Relaxed crystal structures

BaNd3CuTe4 (R3m), relaxed in r2SCAN:
{"group": "R3m", "cell": {"a": 8.99, "c": 12.406}, "sites": [["Ba", "3a", 0, 0, 0], ["Nd", "9b", 0.4883, 0.5117, 0.0353], ["Te", "3a", 0, 0, 0.5573], ["Te", "9b", 0.5052, 0.4948, 0.5146], ["Cu", "3a", 0, 0, 0.2537]]}

Li2BaY4Te6 (R3m), relaxed in r2SCAN:
{"group": "R3m", "cell": {"a": 4.496, "c": 65.988}, "sites": [["Te", "3a", 0, 0, 0], ["Y", "3a", 0, 0, 0.3617], ["Te", "3a", 0, 0, 0.7193], ["Y", "3a", 0, 0, 0.0771], ["Te", "3a", 0, 0, 0.4378], ["Y", "3a", 0, 0, 0.7982], ["Te", "3a", 0, 0, 0.1563], ["Y", "3a", 0, 0, 0.5149], ["Te", "3a", 0, 0, 0.8747], ["Ba", "3a", 0, 0, 0.2418], ["Te", "3a", 0, 0, 0.6096], ["Li", "3a", 0, 0, 0.9563], ["Li", "3a", 0, 0, 0.6518]]}

Li2BaY4Te6 (P3m1), relaxed in r2SCAN:
{"group": "P3m1", "cell": {"a": 4.454, "c": 22.532}, "sites": [["Te", "1a", 0, 0, 0], ["Y", "1b", "1/3", "2/3", 0.0811], ["Te", "1c", "2/3", "1/3", 0.1599], ["Y", "1b", "1/3", "2/3", 0.2415], ["Te", "1a", 0, 0, 0.3164], ["Y", "1c", "2/3", "1/3", 0.3914], ["Te", "1b", "1/3", "2/3", 0.4731], ["Y", "1c", "2/3", "1/3", 0.5544], ["Te", "1a", 0, 0, 0.63], ["Ba", "1b", "1/3", "2/3", 0.7299], ["Te", "1c", "2/3", "1/3", 0.8322], ["Li", "1a", 0, 0, 0.8701], ["Li", "1c", "2/3", "1/3", 0.9547]]}

Li2BaEr4Te6 (R3m), relaxed in r2SCAN:
{"group": "R3m", "cell": {"a": 4.455, "c": 65.309}, "sites": [["Te", "3a", 0, 0, 0], ["Er", "3a", 0, 0, 0.3613], ["Te", "3a", 0, 0, 0.7187], ["Er", "3a", 0, 0, 0.0764], ["Te", "3a", 0, 0, 0.4366], ["Er", "3a", 0, 0, 0.7965], ["Te", "3a", 0, 0, 0.1546], ["Er", "3a", 0, 0, 0.5131], ["Te", "3a", 0, 0, 0.8724], ["Ba", "3a", 0, 0, 0.2403], ["Te", "3a", 0, 0, 0.6087], ["Li", "3a", 0, 0, 0.9556], ["Li", "3a", 0, 0, 0.6512]]}

Li2BaY2Sc2Te6 (R-3m), relaxed in r2SCAN:
{"group": "R-3m", "cell": {"a": 4.425, "c": 65.008}, "sites": [["Ba", "3a", 0, 0, 0], ["Te", "6c", 0, 0, 0.3683], ["Sc", "6c", 0, 0, 0.7268], ["Te", "6c", 0, 0, 0.0829], ["Y", "6c", 0, 0, 0.4415], ["Te", "6c", 0, 0, 0.8042], ["Li", "6c", 0, 0, 0.1519]]}

Li2BaNd2Sc2Te6 (R-3m), relaxed in r2SCAN:
{"group": "R-3m", "cell": {"a": 4.461, "c": 66.037}, "sites": [["Ba", "3a", 0, 0, 0], ["Te", "6c", 0, 0, 0.3675], ["Sc", "6c", 0, 0, 0.7258], ["Te", "6c", 0, 0, 0.0807], ["Nd", "6c", 0, 0, 0.4411], ["Te", "6c", 0, 0, 0.8049], ["Li", "6c", 0, 0, 0.152]]}

Li2BaY2ZrTe5 (P3m1), relaxed in r2SCAN:
{"group": "P3m1", "cell": {"a": 4.521, "c": 18.089}, "sites": [["Te", "1a", 0, 0, 0], ["Y", "1b", "1/3", "2/3", 0.1041], ["Te", "1c", "2/3", "1/3", 0.1891], ["Zr", "1a", 0, 0, 0.2662], ["Te", "1b", "1/3", "2/3", 0.3556], ["Y", "1c", "2/3", "1/3", 0.4483], ["Te", "1a", 0, 0, 0.5434], ["Ba", "1b", "1/3", "2/3", 0.6674], ["Te", "1c", "2/3", "1/3", 0.7921], ["Li", "1a", 0, 0, 0.8403], ["Li", "1c", "2/3", "1/3", 0.9456]]}

Li2BaTb2Sc2Te6 (R-3m), relaxed in r2SCAN:
{"group": "R-3m", "cell": {"a": 4.425, "c": 65.035}, "sites": [["Ba", "3a", 0, 0, 0], ["Te", "6c", 0, 0, 0.3683], ["Sc", "6c", 0, 0, 0.7269], ["Te", "6c", 0, 0, 0.0828], ["Tb", "6c", 0, 0, 0.4415], ["Te", "6c", 0, 0, 0.8042], ["Li", "6c", 0, 0, 0.1519]]}

Li2BaY2Sc2Te6 (R-3m), relaxed in HSE06:
{"group": "R-3m", "cell": {"a": 4.405, "c": 64.649}, "sites": [["Ba", "3a", 0, 0, 0], ["Te", "6c", 0, 0, 0.3684], ["Sc", "6c", 0, 0, 0.727], ["Te", "6c", 0, 0, 0.0827], ["Y", "6c", 0, 0, 0.4414], ["Te", "6c", 0, 0, 0.8042], ["Li", "6c", 0, 0, 0.1518]]}

Li2BaTb3ScTe6 (R3m), relaxed in r2SCAN:
{"group": "R3m", "cell": {"a": 4.461, "c": 65.549}, "sites": [["Te", "3a", 0, 0, 0], ["Tb", "3a", 0, 0, 0.362], ["Te", "3a", 0, 0, 0.7203], ["Sc", "3a", 0, 0, 0.0755], ["Te", "3a", 0, 0, 0.4345], ["Tb", "3a", 0, 0, 0.7951], ["Te", "3a", 0, 0, 0.154], ["Tb", "3a", 0, 0, 0.5132], ["Te", "3a", 0, 0, 0.8733], ["Ba", "3a", 0, 0, 0.2408], ["Te", "3a", 0, 0, 0.6091], ["Li", "3a", 0, 0, 0.956], ["Li", "3a", 0, 0, 0.6516]]}

BaY4Ga2Te4 (P63/mmc), relaxed in r2SCAN:
{"group": "P6_3/mmc", "cell": {"a": 4.32, "c": 39.22}, "sites": [["Ba", "2a", 0, 0, 0], ["Te", "4f", "1/3", "2/3", 0.06], ["Y", "4f", "1/3", "2/3", 0.606], ["Te", "4e", 0, 0, 0.1516], ["Y", "4f", "1/3", "2/3", 0.2003], ["Ga", "2b", 0, 0, 0.25], ["Ga", "2d", "1/3", "2/3", 0.75]]}
